Relaxed structures: Im-3m Mo(100) on Fm-3m SrSe(100)

2 cells of Mo(100) on 1 of SrSe(100), with [011] along [011]; the film is strained by −0.7% and −0.7% in the plane and +0.6% along its normal. The learned potential PET-MAD placed the film on the substrate, for up to three pairs of terminations. DFT then relaxed up to 6 Å on each side of the interface, with the rest of the substrate held and the rest of the film rigid, and the same atoms of each slab alone.

The interface (Mo16Se6Sr6), relaxed in r2SCAN+rVV10:
28
Lattice="4.4203 0 0 0 4.4203 0 0 0 43.2" pbc="T T F"
Se 0.001 0.004 7.183
Sr 2.212 2.214 7.264
Sr 0.005 0.005 10.302
Se 2.211 2.214 10.327
Se 0 0 13.438
Sr 2.21 2.21 13.438
Sr 0 0 16.563
Se 2.21 2.21 16.563
Sr 2.21 2.202 19.7
Se 0 4.412 19.661
Sr 0 4.401 22.724
Se 2.211 2.191 23.297
Mo 0.001 2.188 25.157
Mo 2.21 4.398 25.157
Mo 2.211 2.188 26.61
Mo 0.001 4.398 26.579
Mo 0.001 2.188 28.232
Mo 2.211 4.398 28.232
Mo 2.211 2.187 29.734
Mo 0.001 4.397 29.733
Mo 0.001 2.187 31.369
Mo 2.211 4.397 31.369
Mo 2.212 2.188 32.913
Mo 0.002 4.398 32.913
Mo 0.005 2.187 34.579
Mo 2.215 4.397 34.579
Mo 2.221 2.19 35.951
Mo 0.011 4.4 35.951

The strained slab of Im-3m Mo(100) alone (Mo16), relaxed in r2SCAN+rVV10:
16
Lattice="4.4203 0 0 0 4.4203 0 0 0 24" pbc="T T F"
Mo 4.419 2.413 6.62
Mo 2.208 4.165 6.621
Mo 2.208 2.171 8.053
Mo 4.419 4.407 8.053
Mo 4.418 2.182 9.681
Mo 2.208 4.396 9.68
Mo 2.208 2.184 11.206
Mo 4.418 4.394 11.206
Mo 4.418 2.184 12.817
Mo 2.208 4.394 12.817
Mo 2.209 2.185 14.361
Mo 4.419 4.395 14.361
Mo 0.001 2.184 16.027
Mo 2.211 4.394 16.027
Mo 2.218 2.187 17.4
Mo 0.008 4.397 17.4
